Relaxed structures from a DFT study of interstitial H in amorphous In-Ga oxide (In:Ga = 1:2)

They can include metastable forms and reference structures, such as a clean host or a free molecule. Learned potentials proposed many of the starting structures, and made any amorphous part.

A periodic cell (Ga48HIn24O108, charge +1), relaxed in r2SCAN:
181
Lattice="12.9683 0 0 0 12.9683 0 0 0 12.9683" pbc="T T T"
O 8.316 1.931 0.014
O 6.524 12.455 0.043
O 11.013 10.162 0.114
O 6.89 4.702 0.224
In 8.612 5.956 0.308
In 10.723 3.294 0.626
O 10.284 7.185 0.577
O 3.501 11.218 0.601
Ga 4.408 2.461 0.683
Ga 4.793 12.519 0.68
In 3.924 5.883 0.787
Ga 1.319 11.687 0.795
Ga 7.975 0.326 0.947
O 12.21 4.949 0.878
O 9.295 12.028 0.871
O 5.327 8.977 0.992
Ga 0.964 4.209 1.12
O 1.088 9.87 1.073
O 12.459 12.245 1.147
Ga 12.679 1.135 1.213
Ga 7.443 3.26 1.174
O 6.04 2.001 1.43
Ga 7.256 9.15 1.352
O 1.683 0.385 1.462
Ga 11.727 6.62 1.58
O 9.083 4.149 1.685
Ga 11.057 11.152 1.713
O 10.943 1.644 1.839
O 7.622 7.251 1.778
O 3.154 7.527 1.931
O 0.527 2.71 2.103
O 2.18 5.148 2.129
O 3.346 2.543 2.19
O 4.538 0.011 2.481
O 5.051 5.253 2.463
O 8.755 9.397 2.543
O 6.547 10.797 2.52
O 0.12 7.311 2.561
Ga 4.343 8.751 2.553
O 7.985 0.543 2.82
Ga 2.842 0.867 2.768
H 6.177 4.202 2.786
Ga 0.458 9.309 2.796
O 11.636 9.682 2.891
O 10.429 6.273 3.021
O 6.971 3.669 3.098
Ga 1.844 6.827 3.142
Ga 8.963 7.646 3.126
In 8.376 11.368 3.332
O 10.434 11.883 3.368
Ga 5.188 11.533 3.504
In 6.17 1.498 3.624
In 3.51 4.13 3.612
O 1.123 11.007 3.599
In 10.259 1.03 3.678
In 8.95 4.509 3.743
Ga 6.079 6.218 3.7
O 3.974 10.187 3.722
O 5.497 7.961 3.79
Ga 0.261 2.693 3.946
O 1.717 8.53 3.979
O 12.436 1.068 4.18
O 7.896 6.294 4.252
O 2.451 0.506 4.524
O 9.895 2.922 4.5
O 12.377 4.169 4.59
O 2.488 5.746 4.628
O 4.418 2.488 4.691
Ga 11.216 6.534 4.697
Ga 2.281 10.101 4.807
In 10.92 10.063 4.848
O 5.845 12.62 4.796
O 9.94 7.975 4.908
O 1.823 3.161 4.994
O 5.138 5.295 5.047
In 0.568 12.502 4.964
O 8.913 10.615 5.214
O 7.104 2.291 5.335
O 12.897 6.574 5.296
O 9.545 0.457 5.629
Ga 0.868 4.905 5.612
In 5.227 8.727 5.681
O 10.12 5.491 5.807
Ga 2.973 1.752 5.851
In 5.633 3.53 6.082
O 3.265 9.185 6.111
O 12.453 9.207 6.065
Ga 3.618 5.985 6.237
Ga 8.775 6.859 6.153
In 10.937 3.531 6.255
O 1.515 11.161 6.293
O 11.841 11.741 6.268
O 7.409 8.216 6.379
Ga 8.274 1.505 6.458
Ga 7.876 9.999 6.526
O 6.079 10.407 6.563
Ga 0.455 7.714 6.663
Ga 10.867 0.221 6.871
In 5.443 12.351 6.88
O 11.872 1.761 6.974
O 1.857 6.346 6.975
O 4.783 7.191 7.02
O 4.361 1.159 7.141
O 3.812 4.312 7.095
O 1.684 1.165 7.24
O 0.09 4.111 7.218
O 7.664 5.734 7.17
O 9.18 2.831 7.348
Ga 12.956 10.547 7.382
O 7.326 0.296 7.538
Ga 2.906 9.748 7.807
O 3.641 11.452 7.932
Ga 0.388 2.33 8.04
O 9.607 7.696 7.992
O 6.129 3.233 8.062
O 12.481 6.878 8.142
O 1.206 8.99 8.068
O 8.726 10.499 8.081
In 6.556 7.223 8.15
Ga 2.318 12.71 8.341
In 8.013 4.15 8.442
O 9.998 12.939 8.492
In 1.145 5.343 8.701
O 11.757 9.72 8.746
Ga 4.613 4.519 8.754
Ga 10.766 6.519 8.799
Ga 9.97 9.35 8.803
Ga 8.221 12.182 8.769
O 0.771 11.716 8.877
O 9.999 4.895 9.003
In 5.082 1.562 9.13
O 3.941 8.982 9.186
O 6.196 11.685 9.193
O 1.361 3.348 9.429
O 5.876 5.723 9.36
Ga 12.963 8.34 9.515
O 12.534 1.457 9.616
O 3.133 5.449 9.595
O 6.719 8.743 9.623
Ga 5.38 10.073 9.589
O 3.258 0.483 9.804
Ga 10.893 0.668 9.954
O 4.565 3.276 10.133
O 1.166 7.003 10.273
O 11.452 7.187 10.439
O 9.794 2.075 10.527
O 7.719 3.795 10.496
Ga 10.276 3.934 10.547
In 3.333 7.344 10.458
O 6.513 1.078 10.599
O 12.149 4.169 10.633
O 9.522 9.259 10.626
Ga 0.073 11.446 10.61
O 8.339 12.15 10.664
O 11.331 12.117 10.908
Ga 0.15 2.57 10.998
O 0.172 9.593 11.02
Ga 7.976 2.099 11.135
In 2.842 3.82 11.098
Ga 7.793 8.532 11.144
Ga 6.492 12.206 11.114
In 6.242 5.244 11.336
O 5.237 10.675 11.354
Ga 2.584 0.527 11.523
O 7.83 6.761 11.468
In 12.801 5.84 11.68
O 1.78 2.134 11.791
O 1.378 12.095 11.844
O 4.632 6.559 11.916
O 2.876 8.764 11.989
In 9.576 11.137 11.972
In 10.99 8.425 12.07
O 9.914 4.584 12.181
O 1.533 4.843 12.417
Ga 1.115 8.88 12.501
O 4.054 0.909 12.633
O 12.226 2.122 12.6
O 7.829 9.632 12.608
Ga 4.248 9.799 12.672
O 4.178 4.005 12.771
O 12.853 7.552 12.856

A periodic cell (Ga48HIn24O108, charge +1), relaxed in HSE06:
181
Lattice="12.9683 0 0 0 12.9683 0 0 0 12.9683" pbc="T T T"
O 8.264 1.928 0.011
O 6.51 12.467 0.026
O 10.999 10.159 0.11
O 6.88 4.712 0.221
In 8.62 5.95 0.318
O 10.314 7.155 0.544
In 10.732 3.317 0.649
O 3.508 11.223 0.567
Ga 4.386 2.461 0.702
Ga 4.783 12.529 0.665
In 3.964 5.867 0.814
Ga 1.298 11.697 0.78
O 9.3 12.045 0.834
Ga 7.963 0.316 0.939
O 12.206 4.951 0.901
O 5.348 8.988 1
Ga 0.956 4.215 1.129
O 1.086 9.883 1.054
O 12.445 12.258 1.137
Ga 12.668 1.145 1.208
Ga 7.424 3.264 1.169
Ga 7.285 9.143 1.339
O 1.666 0.379 1.471
O 6.015 2.015 1.45
Ga 11.727 6.617 1.59
O 9.068 4.15 1.691
Ga 11.05 11.162 1.703
O 10.943 1.665 1.849
O 7.66 7.262 1.751
O 3.193 7.505 1.949
O 0.522 2.712 2.107
O 2.181 5.147 2.128
O 3.33 2.53 2.209
O 5.048 5.23 2.504
O 0.137 7.323 2.534
O 6.561 10.796 2.537
O 4.523 12.963 2.467
Ga 4.38 8.733 2.56
O 8.752 9.387 2.566
O 7.965 0.523 2.809
Ga 2.837 0.851 2.769
H 6.177 4.181 2.814
Ga 0.47 9.31 2.78
O 11.656 9.716 2.904
O 10.429 6.289 3.025
O 6.972 3.65 3.105
Ga 1.855 6.827 3.136
Ga 8.941 7.633 3.147
In 8.378 11.357 3.34
O 10.411 11.894 3.342
Ga 5.189 11.531 3.492
In 6.17 1.49 3.626
In 3.487 4.113 3.619
O 1.151 10.997 3.575
In 10.256 1.031 3.67
In 8.925 4.504 3.736
O 3.992 10.171 3.712
Ga 6.056 6.183 3.766
O 5.503 7.934 3.816
Ga 0.254 2.677 3.945
O 1.714 8.524 3.975
O 12.426 1.057 4.191
O 7.884 6.275 4.239
O 2.42 0.506 4.521
O 9.87 2.924 4.486
O 12.363 4.145 4.599
O 2.478 5.729 4.63
O 4.389 2.475 4.696
Ga 11.201 6.517 4.707
In 10.921 10.041 4.846
Ga 2.295 10.091 4.794
O 5.798 12.633 4.789
O 9.932 7.959 4.923
In 0.554 12.469 4.919
O 1.808 3.153 4.985
O 5.127 5.251 5.087
O 8.935 10.61 5.214
O 12.886 6.562 5.295
O 7.068 2.27 5.351
O 9.559 0.477 5.623
Ga 0.857 4.894 5.599
In 5.24 8.741 5.68
Ga 2.949 1.737 5.849
O 10.117 5.482 5.82
In 5.579 3.468 6.114
O 3.292 9.212 6.106
O 12.441 9.2 6.064
In 10.92 3.515 6.228
Ga 3.617 5.976 6.243
Ga 8.819 6.881 6.222
O 1.499 11.153 6.256
O 11.846 11.745 6.255
Ga 8.268 1.497 6.45
O 7.426 8.219 6.405
Ga 7.893 9.998 6.524
O 6.104 10.424 6.513
Ga 0.448 7.709 6.657
Ga 10.882 0.23 6.861
In 5.445 12.351 6.873
O 11.87 1.783 6.981
O 1.869 6.378 6.97
O 4.794 7.196 6.989
O 4.377 1.165 7.146
O 3.795 4.322 7.13
O 0.121 4.125 7.213
O 7.7 5.764 7.23
O 1.702 1.196 7.271
O 9.165 2.837 7.328
Ga 12.965 10.549 7.364
O 7.336 0.268 7.518
Ga 2.918 9.75 7.803
O 3.628 11.465 7.901
Ga 0.387 2.358 8.046
O 9.664 7.696 7.981
O 6.122 3.254 8.079
O 12.503 6.876 8.149
In 6.533 7.217 8.147
O 1.214 9.005 8.052
O 8.747 10.492 8.076
Ga 2.32 12.719 8.345
In 8.023 4.143 8.438
O 10.003 12.95 8.477
In 1.181 5.362 8.68
O 11.774 9.726 8.738
Ga 4.608 4.52 8.779
Ga 10.794 6.509 8.814
Ga 9.994 9.35 8.801
Ga 8.232 12.173 8.757
O 0.773 11.73 8.864
O 9.997 4.902 9.032
In 5.065 1.564 9.138
O 3.953 8.979 9.185
O 6.199 11.66 9.185
O 1.326 3.392 9.447
O 5.837 5.753 9.38
Ga 0.014 8.354 9.506
O 12.512 1.496 9.618
O 3.131 5.455 9.622
O 6.732 8.722 9.624
Ga 5.401 10.052 9.603
O 3.266 0.465 9.809
Ga 10.884 0.684 9.942
O 4.523 3.257 10.128
O 1.186 7.021 10.263
O 11.475 7.206 10.436
O 9.772 2.08 10.52
O 7.685 3.801 10.48
In 3.351 7.342 10.475
O 6.524 1.064 10.564
Ga 10.271 3.934 10.566
O 9.543 9.253 10.621
Ga 0.075 11.456 10.592
O 8.34 12.125 10.646
O 12.126 4.191 10.684
O 11.334 12.128 10.886
Ga 0.135 2.595 11.007
O 0.196 9.61 11.005
Ga 7.957 2.115 11.133
In 2.829 3.825 11.111
Ga 7.818 8.537 11.138
Ga 6.5 12.198 11.099
In 6.276 5.295 11.336
O 5.264 10.657 11.356
Ga 2.578 0.533 11.518
O 7.851 6.772 11.483
In 12.837 5.867 11.662
O 1.768 2.133 11.763
O 1.367 12.109 11.836
O 4.634 6.548 11.938
O 2.896 8.762 11.992
In 9.591 11.146 11.956
In 11.006 8.425 12.074
O 9.858 4.534 12.201
O 1.504 4.819 12.415
Ga 1.131 8.895 12.483
O 4.034 0.922 12.64
O 12.219 2.139 12.612
O 7.849 9.631 12.6
Ga 4.266 9.799 12.676
O 4.136 4 12.796
O 12.873 7.566 12.833

A periodic cell (Ga48HIn24O108, charge +1), relaxed in r2SCAN:
181
Lattice="12.9683 0 0 0 12.9683 0 0 0 12.9683" pbc="T T T"
O 8.294 2.02 0.069
O 10.989 10.164 0.136
O 6.547 12.534 0.053
In 8.671 5.939 0.242
O 6.866 4.816 0.276
In 10.591 3.195 0.56
O 10.277 7.21 0.584
O 3.51 11.21 0.578
Ga 4.44 2.458 0.724
Ga 4.812 12.486 0.665
O 12.152 4.939 0.826
In 3.755 5.851 0.772
Ga 1.299 11.675 0.764
O 9.274 12.046 0.893
Ga 8.011 0.412 0.967
O 5.311 8.923 0.966
Ga 0.866 4.166 1.099
O 1.074 9.871 1.074
O 12.447 12.246 1.114
Ga 12.654 1.128 1.209
O 1.678 0.352 1.446
Ga 7.21 9.159 1.364
Ga 7.324 3.535 1.47
Ga 11.733 6.612 1.568
O 6.046 2.187 1.653
O 9.122 4.186 1.688
Ga 11.072 11.155 1.726
O 10.906 1.601 1.825
O 7.589 7.172 1.804
O 3.018 7.55 1.877
O 0.489 2.673 2.111
O 3.289 2.462 2.158
O 2.034 5.116 2.155
Ga 4.335 8.626 2.533
O 8.75 9.37 2.493
O 6.558 10.774 2.477
O 4.564 12.945 2.471
O 4.77 5.397 2.561
O 0.089 7.322 2.586
O 7.963 0.537 2.848
Ga 2.837 0.777 2.755
Ga 0.471 9.31 2.813
O 11.655 9.713 2.913
O 10.483 6.312 3.042
Ga 6.484 6.174 3.058
O 7.051 4.324 3.203
Ga 1.803 6.811 3.172
Ga 9.067 7.712 3.192
In 8.39 11.363 3.284
O 10.436 11.892 3.371
In 3.326 4.02 3.538
Ga 5.185 11.453 3.484
O 1.166 10.998 3.61
In 10.244 1.035 3.692
In 6.102 1.41 3.682
O 5.585 7.845 3.661
O 3.981 10.105 3.664
In 9.067 4.595 3.783
Ga 0.215 2.661 3.955
O 1.696 8.504 4.022
O 12.434 1.022 4.185
H 4.868 5.546 4.199
O 8.051 6.5 4.29
O 2.498 0.479 4.529
O 9.939 2.933 4.508
O 12.383 4.162 4.596
O 4.422 2.557 4.702
O 2.482 5.7 4.655
Ga 11.268 6.6 4.722
Ga 2.326 10.07 4.807
O 5.794 12.559 4.792
O 10.062 8.056 4.943
In 10.95 10.106 4.881
O 1.803 3.105 4.981
In 0.607 12.488 4.988
O 5.167 5.535 5.137
O 7.116 2.339 5.248
O 8.899 10.603 5.173
O 12.943 6.566 5.32
O 9.529 0.463 5.637
Ga 0.869 4.88 5.61
In 5.317 8.555 5.586
O 10.159 5.521 5.81
Ga 3.006 1.734 5.86
In 5.706 3.668 5.989
Ga 8.75 6.846 6.115
O 3.355 9.159 6.074
O 12.492 9.221 6.084
In 10.93 3.543 6.282
Ga 3.58 6.029 6.31
O 1.556 11.142 6.302
O 11.857 11.75 6.285
Ga 8.24 1.524 6.431
O 7.433 8.209 6.418
Ga 7.869 10.004 6.503
O 6.062 10.342 6.475
Ga 0.471 7.721 6.686
Ga 10.86 0.228 6.873
In 5.426 12.266 6.886
O 11.868 1.769 6.98
O 1.864 6.375 7.032
O 4.342 1.079 7.134
O 3.849 4.327 7.066
O 7.638 5.706 7.146
O 4.77 7.22 7.109
O 1.687 1.133 7.232
O 0.117 4.1 7.22
O 9.144 2.842 7.334
Ga 0.024 10.545 7.402
O 7.3 0.299 7.507
Ga 2.967 9.678 7.779
Ga 0.4 2.302 8.037
O 6.129 3.229 7.982
O 9.58 7.695 8.034
O 3.659 11.396 7.96
O 1.238 8.984 8.085
O 8.735 10.512 8.053
O 12.477 6.879 8.153
In 6.578 7.223 8.18
Ga 2.349 12.681 8.342
In 7.99 4.152 8.465
O 9.983 12.952 8.492
Ga 4.625 4.501 8.736
In 1.131 5.318 8.723
Ga 10.757 6.526 8.809
Ga 9.966 9.36 8.806
O 11.764 9.711 8.755
Ga 8.209 12.189 8.752
O 0.774 11.716 8.88
O 10.014 4.877 8.969
In 5.125 1.545 9.079
O 3.952 8.971 9.22
O 6.196 11.69 9.17
O 1.379 3.306 9.423
O 5.883 5.704 9.369
Ga 12.966 8.331 9.522
O 12.515 1.449 9.615
O 3.131 5.418 9.591
O 6.724 8.759 9.636
Ga 5.379 10.084 9.602
O 3.289 0.46 9.806
Ga 10.873 0.662 9.964
O 4.567 3.241 10.095
O 1.16 6.986 10.283
In 3.322 7.327 10.442
O 9.785 2.083 10.548
O 7.66 3.814 10.513
Ga 10.329 3.916 10.5
O 11.448 7.168 10.459
O 6.544 1.088 10.579
O 12.192 4.166 10.597
O 9.527 9.273 10.638
Ga 0.069 11.439 10.606
O 8.335 12.118 10.652
O 11.326 12.113 10.915
Ga 0.167 2.547 10.987
O 0.155 9.582 11.04
In 2.864 3.791 11.095
Ga 7.801 8.543 11.147
Ga 6.506 12.232 11.12
Ga 7.956 2.151 11.203
In 6.204 5.262 11.367
O 5.259 10.701 11.367
Ga 2.62 0.517 11.525
O 7.822 6.767 11.452
In 12.797 5.825 11.695
O 1.791 2.115 11.796
O 1.389 12.091 11.828
O 4.561 6.526 11.93
O 2.872 8.769 11.967
In 9.556 11.142 11.998
O 9.928 4.574 12.12
In 11.012 8.443 12.069
O 1.558 4.834 12.439
Ga 1.125 8.865 12.515
O 12.228 2.14 12.6
O 7.819 9.616 12.63
O 4.093 0.918 12.655
Ga 4.249 9.784 12.66
O 4.204 3.979 12.774
O 12.858 7.54 12.872

A periodic cell (Ga48HIn24O108, charge +1), relaxed in HSE06:
181
Lattice="12.9683 0 0 0 12.9683 0 0 0 12.9683" pbc="T T T"
O 6.526 12.533 0.036
O 8.207 2.026 0.076
O 10.975 10.159 0.131
O 6.863 4.818 0.267
In 8.673 5.934 0.265
O 3.51 11.215 0.547
In 10.646 3.249 0.593
O 10.287 7.196 0.575
Ga 4.418 2.461 0.749
Ga 4.796 12.497 0.65
O 12.156 4.949 0.844
In 3.788 5.844 0.797
Ga 1.285 11.681 0.751
O 9.279 12.073 0.844
Ga 7.991 0.4 0.955
O 5.322 8.933 0.98
Ga 0.869 4.179 1.103
O 1.071 9.878 1.059
O 12.437 12.252 1.101
Ga 12.641 1.132 1.194
Ga 7.33 3.516 1.439
Ga 7.225 9.157 1.365
O 1.662 0.342 1.462
Ga 11.735 6.619 1.573
O 6.018 2.203 1.683
O 9.127 4.187 1.685
Ga 11.071 11.157 1.715
O 10.908 1.625 1.824
O 7.594 7.166 1.821
O 3.046 7.534 1.897
O 0.477 2.679 2.098
O 3.273 2.45 2.183
O 2.042 5.116 2.158
Ga 4.359 8.613 2.546
O 8.751 9.356 2.508
O 6.572 10.76 2.503
O 4.551 12.929 2.459
O 4.768 5.383 2.588
O 0.107 7.331 2.565
O 7.94 0.51 2.836
Ga 2.832 0.762 2.76
Ga 0.485 9.308 2.803
O 11.676 9.743 2.928
O 10.488 6.32 3.047
Ga 6.489 6.159 3.063
O 7.065 4.327 3.169
Ga 1.812 6.808 3.173
Ga 9.06 7.701 3.211
In 8.394 11.349 3.294
O 10.413 11.899 3.336
In 3.316 4.011 3.547
Ga 5.186 11.451 3.477
O 1.194 10.983 3.587
In 10.241 1.031 3.672
In 6.097 1.399 3.681
O 5.583 7.818 3.687
O 3.994 10.094 3.657
In 9.054 4.593 3.767
Ga 0.211 2.637 3.938
O 1.693 8.496 4.029
O 12.424 1.006 4.183
H 4.899 5.479 4.214
O 8.056 6.484 4.306
O 2.467 0.466 4.528
O 9.903 2.925 4.482
O 12.36 4.123 4.594
O 4.386 2.529 4.709
O 2.459 5.676 4.667
Ga 11.258 6.58 4.737
Ga 2.338 10.059 4.803
O 5.749 12.57 4.788
In 10.955 10.08 4.884
In 0.589 12.45 4.938
O 1.785 3.087 4.956
O 10.062 8.04 4.952
O 5.148 5.445 5.16
O 8.926 10.596 5.173
O 7.077 2.315 5.262
O 12.934 6.541 5.329
O 9.549 0.48 5.626
Ga 0.852 4.848 5.577
In 5.334 8.576 5.588
O 10.155 5.5 5.81
Ga 2.982 1.706 5.858
In 5.635 3.585 6.034
Ga 8.761 6.844 6.134
O 3.386 9.191 6.076
O 12.486 9.209 6.086
In 10.907 3.516 6.239
Ga 3.587 6.019 6.309
O 1.537 11.135 6.267
O 11.858 11.748 6.27
Ga 8.238 1.51 6.416
O 7.447 8.214 6.43
O 6.094 10.362 6.435
Ga 7.892 10.002 6.503
Ga 0.476 7.715 6.681
Ga 10.877 0.236 6.861
In 5.429 12.266 6.886
O 11.87 1.791 6.979
O 1.904 6.45 7.047
O 4.367 1.091 7.139
O 3.826 4.337 7.111
O 4.798 7.216 7.067
O 0.171 4.115 7.205
O 7.681 5.737 7.212
O 1.709 1.166 7.266
O 9.132 2.841 7.308
Ga 0.033 10.545 7.388
O 7.317 0.268 7.484
Ga 2.975 9.684 7.78
O 3.642 11.414 7.932
Ga 0.403 2.335 8.041
O 6.123 3.25 8.01
O 9.63 7.699 8.026
O 1.242 9.013 8.078
O 8.755 10.507 8.052
O 12.5 6.877 8.162
In 6.568 7.22 8.175
Ga 2.346 12.691 8.353
In 8.009 4.139 8.457
O 9.991 12.967 8.478
In 1.176 5.347 8.691
Ga 8.223 12.183 8.741
Ga 4.62 4.512 8.769
Ga 10.779 6.519 8.816
Ga 9.986 9.354 8.807
O 11.777 9.719 8.75
O 0.772 11.735 8.87
O 10.016 4.882 8.996
In 5.1 1.553 9.095
O 3.967 8.967 9.215
O 6.195 11.666 9.163
O 1.342 3.357 9.442
O 5.841 5.747 9.393
Ga 0.012 8.348 9.514
O 12.495 1.491 9.611
O 3.127 5.429 9.624
O 6.74 8.739 9.64
Ga 5.401 10.061 9.615
O 3.292 0.45 9.815
Ga 10.865 0.684 9.953
O 4.529 3.233 10.097
O 1.178 7.01 10.277
O 9.759 2.088 10.548
O 7.634 3.824 10.493
Ga 10.316 3.92 10.525
O 11.465 7.188 10.456
In 3.337 7.331 10.46
O 6.547 1.079 10.553
O 9.542 9.273 10.639
Ga 0.07 11.451 10.592
O 8.334 12.097 10.635
O 12.163 4.186 10.655
O 11.329 12.13 10.895
Ga 0.153 2.576 10.989
O 0.174 9.601 11.028
In 2.852 3.804 11.111
Ga 6.511 12.225 11.104
Ga 7.932 2.171 11.205
Ga 7.82 8.551 11.151
In 6.241 5.319 11.367
O 5.279 10.678 11.369
Ga 2.61 0.531 11.525
O 7.843 6.783 11.482
In 12.834 5.855 11.669
O 1.778 2.122 11.771
O 1.378 12.109 11.823
O 4.564 6.521 11.951
O 2.883 8.766 11.975
In 9.579 11.159 11.977
O 9.878 4.542 12.143
In 11.009 8.437 12.075
O 1.534 4.828 12.437
Ga 1.129 8.878 12.498
O 12.22 2.148 12.601
O 7.831 9.608 12.636
O 4.072 0.935 12.666
Ga 4.26 9.782 12.666
O 4.156 3.976 12.807
O 12.862 7.553 12.853

A periodic cell (Ga48HIn24O108, charge -1), relaxed in r2SCAN:
181
Lattice="12.9683 0 0 0 12.9683 0 0 0 12.9683" pbc="T T T"
O 8.347 2.039 0.102
O 6.575 12.552 0.076
O 6.899 4.728 0.173
In 8.629 5.972 0.23
O 10.985 10.144 0.157
O 10.341 7.155 0.47
O 3.546 11.212 0.514
In 10.539 3.195 0.57
In 3.598 5.725 0.656
Ga 4.434 2.463 0.782
O 12.134 4.9 0.825
O 5.336 8.879 0.824
Ga 1.326 11.629 0.824
Ga 4.864 12.451 0.771
O 9.327 12.072 0.881
Ga 8.041 0.412 0.979
Ga 0.829 4.125 1.122
O 1.102 9.822 1.092
Ga 12.58 1.082 1.189
O 12.457 12.209 1.171
Ga 7.255 9.135 1.294
O 1.734 0.279 1.503
Ga 7.295 3.52 1.455
O 6.063 2.111 1.641
Ga 11.702 6.578 1.556
O 9.09 4.219 1.699
O 7.69 7.262 1.682
O 2.876 7.446 1.742
Ga 11.042 11.131 1.747
O 10.864 1.592 1.836
O 0.457 2.583 2.059
O 3.283 2.403 2.214
O 1.938 5.025 2.243
O 4.725 5.013 2.232
Ga 4.275 8.485 2.289
O 6.554 10.797 2.307
O 0.029 7.297 2.63
O 8.75 9.393 2.551
O 4.611 12.828 2.595
Ga 2.895 0.706 2.814
Ga 0.474 9.259 2.842
O 7.978 0.494 2.869
O 11.673 9.713 2.94
O 10.425 6.322 3.019
Ga 1.759 6.741 3.149
Ga 8.892 7.647 3.142
O 7.032 4.148 3.235
O 3.857 10.002 3.317
In 8.325 11.323 3.329
Ga 6.02 5.721 3.411
O 5.316 7.461 3.409
O 10.393 11.851 3.394
In 3.447 4.01 3.587
O 1.205 10.919 3.591
Ga 5.255 11.17 3.567
In 10.223 1.002 3.696
In 6.082 1.271 3.673
In 9.014 4.619 3.782
Ga 0.243 2.552 3.907
O 1.689 8.41 4.115
O 12.421 0.941 4.188
O 7.921 6.47 4.328
O 9.84 2.906 4.495
O 12.357 4.045 4.528
O 2.455 0.374 4.576
O 4.366 2.321 4.691
O 2.397 5.646 4.651
Ga 11.238 6.639 4.68
Ga 2.453 10.012 4.717
O 1.793 3.03 4.944
O 5.01 5.099 4.91
O 10 8.047 4.933
In 10.889 10.073 4.881
O 5.864 12.351 4.865
In 0.592 12.367 4.96
In 5.639 8.571 5.122
O 7.034 2.184 5.287
O 12.891 6.483 5.34
O 8.865 10.689 5.258
Ga 0.838 4.791 5.487
O 9.606 0.473 5.669
O 10.144 5.507 5.753
Ga 2.934 1.675 5.863
O 3.747 9.575 5.999
In 5.553 3.432 6.052
Ga 3.65 6.011 6.128
Ga 8.777 6.891 6.124
O 12.44 9.182 6.084
In 10.922 3.537 6.2
O 1.569 11.015 6.289
O 11.892 11.75 6.319
Ga 8.301 1.54 6.403
O 7.515 8.296 6.471
O 4.931 7.233 6.634
Ga 0.533 7.723 6.599
Ga 7.853 10.075 6.589
H 5.309 10.082 6.692
Ga 10.931 0.254 6.908
In 5.445 12.479 6.93
O 11.902 1.826 6.982
O 2.032 6.607 7.016
O 3.769 4.369 7.08
O 4.399 1.285 7.188
O 0.224 4.137 7.163
O 7.7 5.837 7.243
O 6.058 10.435 7.235
O 1.705 1.153 7.301
O 9.165 2.884 7.298
Ga 0.038 10.515 7.397
O 7.376 0.342 7.514
Ga 2.969 9.84 7.663
O 6.144 3.333 8.026
O 9.721 7.741 7.983
O 3.66 11.566 7.991
Ga 0.418 2.36 8.051
O 12.578 6.896 8.129
In 6.45 7.332 8.08
O 1.284 9.054 8.062
O 8.77 10.576 8.114
In 8.047 4.212 8.422
O 10.031 0.032 8.515
Ga 2.331 12.763 8.491
In 1.253 5.395 8.588
Ga 4.616 4.567 8.707
Ga 10.849 6.549 8.774
Ga 10.014 9.385 8.802
O 11.815 9.747 8.775
Ga 8.251 12.267 8.803
O 10.103 4.897 8.949
O 0.789 11.749 8.926
O 4.043 9.021 9.046
In 5.156 1.596 9.199
O 6.207 11.929 9.28
O 1.352 3.364 9.429
O 5.708 5.915 9.354
Ga 0.078 8.36 9.496
Ga 5.453 10.206 9.469
O 12.513 1.476 9.618
O 3.107 5.436 9.592
O 6.766 8.841 9.583
O 3.28 0.554 9.921
Ga 10.877 0.692 10.018
O 4.586 3.334 10.087
O 1.235 7.052 10.277
In 3.415 7.388 10.342
O 7.641 3.896 10.45
O 11.526 7.175 10.431
O 9.784 2.139 10.533
Ga 10.362 3.966 10.508
O 9.576 9.269 10.625
Ga 0.077 11.447 10.642
O 6.569 1.207 10.698
O 12.207 4.169 10.703
O 8.384 12.204 10.691
O 11.338 12.13 10.945
Ga 0.139 2.533 11.023
In 2.833 3.771 11.051
Ga 7.813 8.572 11.096
O 0.163 9.589 11.068
Ga 7.984 2.282 11.248
Ga 6.534 12.312 11.162
In 6.172 5.305 11.321
O 5.311 10.724 11.29
O 7.783 6.801 11.426
Ga 2.623 0.519 11.665
In 12.907 5.867 11.653
O 1.754 2.126 11.839
O 4.5 6.493 11.896
O 2.915 8.835 11.862
O 1.373 12.097 11.885
In 11.096 8.457 12.04
In 9.558 11.128 12.005
O 9.838 4.535 12.118
O 1.614 4.858 12.5
Ga 1.202 8.848 12.507
O 12.138 2.059 12.577
O 7.854 9.665 12.572
Ga 4.309 9.828 12.56
O 4.17 3.879 12.694
O 4.104 0.884 12.753
O 12.934 7.53 12.88
